Relaxed structures: SrPt2Si

Films of SrPt2Si with (11-20) faces were cut to different thicknesses. Each has the bulk's composition, and bare surfaces. Indices refer to the conventional cell of the ordered crystal (P6222). The in-plane lattice was held at the bulk's, and all atoms relaxed.

SrPt2Si (P6222), relaxed in PBEsol:
{"group": "P6_222", "cell": {"a": 6.155, "c": 7.264}, "sites": [["Pt", "6i", 0.1286, 0.2572, 0], ["Si", "3d", 0, 0.5, "1/6"], ["Sr", "3c", 0, 0.5, "2/3"]]}

The (11-20) surface of SrPt2Si (P6222), 4.1 Å film, relaxed in r2SCAN:
16
Lattice="7.4046 0 0 0 10.6661 0 0 0 16.0841" pbc="T T F"
Sr 4.831 9.578 6.063
Si 1.287 10.32 6.292
Sr 0.443 2.871 7.148
Pt 5.273 4.484 7.155
Si 3.679 2.868 7.353
Pt 2.82 0.698 7.588
Pt 4.543 6.953 7.77
Pt 7.168 10.226 7.969
Pt 2.705 4.893 8.115
Pt 5.33 1.62 8.314
Pt 7.052 6.031 8.496
Si 6.194 8.201 8.731
Sr 2.025 8.204 8.936
Pt 4.599 9.818 8.929
Si 1.181 4.986 9.792
Sr 5.042 4.245 10.021

The (11-20) surface of SrPt2Si (P6222), 4.1 Å film, relaxed in PBEsol:
16
Lattice="7.2667 0 0 0 10.6591 0 0 0 16.0841" pbc="T T F"
Sr 4.725 9.593 6.126
Si 1.296 10.291 6.277
Sr 0.385 2.863 7.054
Pt 5.136 4.472 7.16
Si 3.524 2.865 7.385
Pt 2.685 0.689 7.724
Pt 4.469 6.934 7.835
Pt 7.115 10.259 8.018
Pt 2.574 4.929 8.066
Pt 5.22 1.605 8.249
Pt 7.004 6.018 8.36
Si 6.165 8.194 8.699
Pt 4.553 9.802 8.925
Sr 2.038 8.192 9.03
Si 1.126 4.961 9.807
Sr 4.964 4.264 9.958

The (11-20) surface of SrPt2Si (P6222), 7.2 Å film, relaxed in r2SCAN:
28
Lattice="7.4046 0 0 0 10.6661 0 0 0 19.1682" pbc="T T F"
Si 1.232 0.001 6.549
Sr 4.937 0 6.457
Pt 4.997 4.003 6.731
Pt 4.878 6.668 6.726
Pt 2.486 4.58 7.828
Pt 7.387 6.083 7.825
Si 3.746 2.601 7.992
Sr 0.024 2.702 7.981
Sr 2.442 7.964 7.977
Si 6.131 8.063 7.99
Pt 2.519 0.642 8.365
Pt 7.352 10.024 8.366
Pt 4.936 1.383 9.584
Si 1.234 5.333 9.584
Sr 4.936 5.338 9.584
Pt 4.936 9.274 9.584
Pt 7.354 0.642 10.804
Pt 2.52 10.024 10.802
Si 6.127 2.601 11.176
Sr 2.444 2.702 11.187
Sr 0.026 7.964 11.191
Si 3.742 8.063 11.178
Pt 7.387 4.58 11.341
Pt 2.485 6.083 11.343
Pt 4.875 4.003 12.437
Pt 4.995 6.668 12.442
Si 1.236 0.001 12.62
Sr 4.936 0 12.712

The (11-20) surface of SrPt2Si (P6222), 7.2 Å film, relaxed in PBEsol:
28
Lattice="7.2667 0 0 0 10.6591 0 0 0 19.1682" pbc="T T F"
Si 1.21 0 6.542
Sr 4.845 10.658 6.503
Pt 4.998 4.024 6.785
Pt 4.692 6.638 6.784
Pt 2.475 4.651 7.784
Pt 7.213 6.008 7.784
Si 3.669 2.631 7.986
Sr 0.073 2.685 8.001
Sr 2.349 7.973 8
Si 6.022 8.028 7.987
Pt 2.473 0.642 8.386
Pt 7.217 10.017 8.388
Pt 4.844 1.381 9.584
Si 1.211 5.329 9.584
Sr 4.844 5.33 9.584
Pt 4.844 9.278 9.584
Pt 7.216 0.642 10.782
Pt 2.472 10.017 10.78
Si 6.02 2.631 11.182
Sr 2.349 2.685 11.167
Sr 0.073 7.973 11.168
Si 3.667 8.028 11.181
Pt 7.214 4.651 11.384
Pt 2.476 6.008 11.384
Pt 4.691 4.024 12.383
Pt 4.997 6.638 12.384
Si 1.212 0 12.626
Sr 4.844 10.658 12.665

The (11-20) surface of SrPt2Si (P6222), 10.3 Å film, relaxed in r2SCAN:
40
Lattice="7.4046 0 0 0 10.6661 0 0 0 22.2522" pbc="T T F"
Sr 4.936 10.661 6.37
Si 1.234 0 6.542
Pt 4.884 6.667 6.743
Pt 4.991 4.011 6.75
Sr 0.054 2.719 7.935
Pt 2.489 4.576 7.902
Pt 7.381 6.084 7.898
Sr 2.412 7.945 7.935
Si 3.749 2.592 7.992
Si 6.129 8.073 7.994
Pt 2.588 0.593 8.323
Pt 7.286 10.072 8.325
Pt 5.02 1.4 9.559
Sr 4.936 5.336 9.611
Pt 4.854 9.261 9.559
Si 1.232 5.334 9.667
Pt 0.035 0.709 10.724
Pt 2.436 9.959 10.724
Sr 2.514 2.668 11.123
Si 6.216 2.667 11.125
Si 3.657 8 11.128
Sr 7.359 8.001 11.129
Pt 0.032 4.626 11.528
Pt 2.433 6.042 11.528
Si 1.236 0.001 12.585
Sr 4.937 0.003 12.641
Pt 5.019 3.928 12.693
Pt 4.853 6.733 12.694
Pt 2.587 4.739 13.928
Pt 7.285 5.926 13.929
Sr 0.057 2.612 14.317
Si 3.744 2.74 14.258
Si 6.124 7.925 14.26
Sr 2.414 8.052 14.317
Pt 2.492 0.751 14.355
Pt 7.384 9.909 14.351
Pt 4.989 1.334 15.509
Pt 4.882 9.344 15.502
Si 1.234 5.333 15.711
Sr 4.937 5.328 15.882

The (11-20) surface of SrPt2Si (P6222), 10.3 Å film, relaxed in PBEsol:
40
Lattice="7.2667 0 0 0 10.6591 0 0 0 22.2522" pbc="T T F"
Sr 4.844 10.658 6.422
Si 1.211 -0.001 6.545
Pt 5.025 4.035 6.835
Pt 4.664 6.626 6.835
Pt 2.513 4.657 7.842
Pt 7.176 6.001 7.842
Si 3.683 2.618 7.989
Sr 0.125 2.694 7.992
Sr 2.297 7.965 7.994
Si 6.007 8.041 7.99
Pt 2.536 0.601 8.357
Pt 7.153 10.059 8.357
Pt 4.929 1.384 9.555
Si 1.211 5.329 9.622
Pt 4.76 9.275 9.555
Sr 4.844 5.33 9.66
Pt 0.046 0.703 10.729
Pt 2.377 9.956 10.729
Sr 2.478 2.665 11.126
Si 6.102 2.665 11.126
Si 3.587 7.994 11.126
Sr 7.211 7.994 11.127
Pt 0.045 4.627 11.524
Pt 2.376 6.033 11.523
Si 1.211 0 12.63
Sr 4.845 0 12.592
Pt 4.929 3.945 12.697
Pt 4.76 6.714 12.697
Pt 2.535 4.729 13.895
Pt 7.153 5.93 13.896
Sr 0.126 2.635 14.259
Si 3.682 2.712 14.263
Si 6.005 7.947 14.263
Sr 2.297 8.023 14.26
Pt 2.513 0.671 14.411
Pt 7.176 9.987 14.41
Pt 5.025 1.296 15.417
Pt 4.664 9.364 15.417
Si 1.211 5.329 15.707
Sr 4.845 5.328 15.831
